Relaxed crystal structures

La3Nb2N6 (I4/mmm), relaxed in PBE:
{"group": "I4/mmm", "cell": {"a": 4.089, "c": 20.158}, "sites": [["La", "2a", 0, 0, 0], ["La", "4e", 0, 0, 0.1797], ["Nb", "4e", 0, 0, 0.3984], ["N", "4e", 0, 0, 0.3018], ["N", "8g", 0, 0.5, 0.0851]]}

LaCr2B6 (Immm), relaxed in PBE:
{"group": "Immm", "cell": {"a": 6.63, "b": 8.405, "c": 3.097}, "sites": [["La", "2a", 0, 0, 0], ["Cr", "4h", 0, 0.3454, 0.5], ["B", "4f", 0.1365, 0.5, 0], ["B", "8n", 0.2338, 0.302, 0]]}

CaLaB8 (Cmmm), relaxed in PBE:
{"group": "Cmmm", "cell": {"a": 10.109, "b": 10.354, "c": 4.141}, "sites": [["La", "4g", 0.3141, 0, 0], ["Ca", "4i", 0, 0.1814, 0], ["B", "8m", 0.25, 0.25, 0.2057], ["B", "4h", 0.0874, 0, 0.5], ["B", "4j", 0, 0.4142, 0.5], ["B", "8q", 0.1434, 0.3175, 0.5], ["B", "8q", 0.1805, 0.1449, 0.5]]}

LaYB8 (Cmmm), relaxed in PBE:
{"group": "Cmmm", "cell": {"a": 10.056, "b": 10.333, "c": 4.105}, "sites": [["La", "4g", 0.3151, 0, 0], ["Y", "4i", 0, 0.1816, 0], ["B", "8m", 0.25, 0.25, 0.2042], ["B", "4h", 0.0882, 0, 0.5], ["B", "4j", 0, 0.4129, 0.5], ["B", "8q", 0.1419, 0.3169, 0.5], ["B", "8q", 0.1806, 0.1445, 0.5]]}

LaMgB8 (Pmmm), relaxed in PBE:
{"group": "Pmmm", "cell": {"a": 4.52, "b": 5.643, "c": 4.056}, "sites": [["La", "1e", 0, 0.5, 0], ["Mg", "1b", 0.5, 0, 0], ["B", "2q", 0, 0, 0.2046], ["B", "4z", 0.1965, 0.1645, 0.5], ["B", "2p", 0.5, 0.3505, 0.5]]}

NaLaB8 (Cmmm), relaxed in PBE:
{"group": "Cmmm", "cell": {"a": 9.943, "b": 10.373, "c": 4.173}, "sites": [["La", "4g", 0.3081, 0, 0], ["Na", "4i", 0, 0.1802, 0], ["B", "8m", 0.25, 0.25, 0.2071], ["B", "4h", 0.0871, 0, 0.5], ["B", "4j", 0, 0.4169, 0.5], ["B", "8q", 0.1428, 0.3172, 0.5], ["B", "8q", 0.1777, 0.147, 0.5]]}
